Ca6SO2F6 (P-31m)

This crystal was derived from Ca2SCl2 (P-3m1; itself a constructed crystal) by replacing 66.7% of the S by O in an ordered pattern, then replacing Cl by F.

How was it computed?
Our DFT code relaxed the cell in r2SCAN+D3(BJ), with our DFT code's soft PAW datasets, plane waves to 500 eV, Gaussian smearing of 0.02 eV. A copy was also relaxed with the hybrid HSE06+D3(BJ) (our DFT code) and rVV10 (our DFT code).

Computing times, on virtual CPUs of a shared AMD EPYC server
Method | k-points | One run
r2SCAN+D3(BJ) (our DFT code) | 5×5×3 | 49 s on 1 CPU
rVV10 (our DFT code) | 5×5×3 | 28 s on 1 CPU
r2SCAN+D3(BJ)-ATM (our DFT code) | 5×5×3 | 23 s on 1 CPU
MGGAC (VASP) | 5×5×3 | not given
DD-RSH-CAM (VASP) | 3×3×2 | not given
HSE06+D3(BJ) (our DFT code) | 4×4×3 | 82 s on 2 CPUs
One run is the wall time to compute the 15-atom cell from scratch, at fixed geometry with those k-points, plus any analysis of its bands, orbitals and charges, which differs between methods. One run of DD-RSH-CAM (VASP) leaves out the run for its permittivity. Semilocal runs correct the energies, forces and stresses of HSE06+D3(BJ) (our DFT code) for a coarse k-mesh, and a single run's time leaves them out.

The cell's proportions changed by 40% as it relaxed. The formation energy's elemental references include the S8 molecule. HSE06+D3(BJ) (our DFT code): In tests on layered crystals, this functional made a layer's own lattice about 1% too small, and put the layers about 3% too close. The HSE06+D3(BJ) k-mesh is coarse, which can put its gap about 0.05 eV off.

Where are the atoms?
{"space_group": "P-31m (No. 162)", "abc_angstrom": [6.434, 6.434, 6.139], "angles": [90, 90, 120], "sites": [["O", "2c", 0.3333, 0.6667, 0], ["S", "1a", 0, 0, 0], ["F", "6k", 0, 0.3305, 0.6257], ["Ca", "6k", 0, 0.3522, 0.2345]]}

What does the calculation predict?
Band gap (eV): r2SCAN+D3(BJ) gives 5.04, HSE06+D3(BJ) gives 6.04, rVV10 gives 4.08
Formation energy (eV/atom): r2SCAN+D3(BJ) gives −3.687, HSE06+D3(BJ) gives −3.581, rVV10 gives −3.547
Volume per atom (Å³): r2SCAN+D3(BJ) gives 14.67, HSE06+D3(BJ) gives 14.49, rVV10 gives 15.12
Bulk modulus (GPa): r2SCAN+D3(BJ) gives 89, HSE06+D3(BJ) gives 88, rVV10 gives 83

In r2SCAN+D3(BJ) the gap is direct; the valence edge is mainly O p and S p. The hybrid DD-RSH-CAM in the program VASP disagrees on the band gap, giving 7.85 eV.

What is known of its stability?
At 0 K, rVV10 finds no imaginary vibration at the zone centre.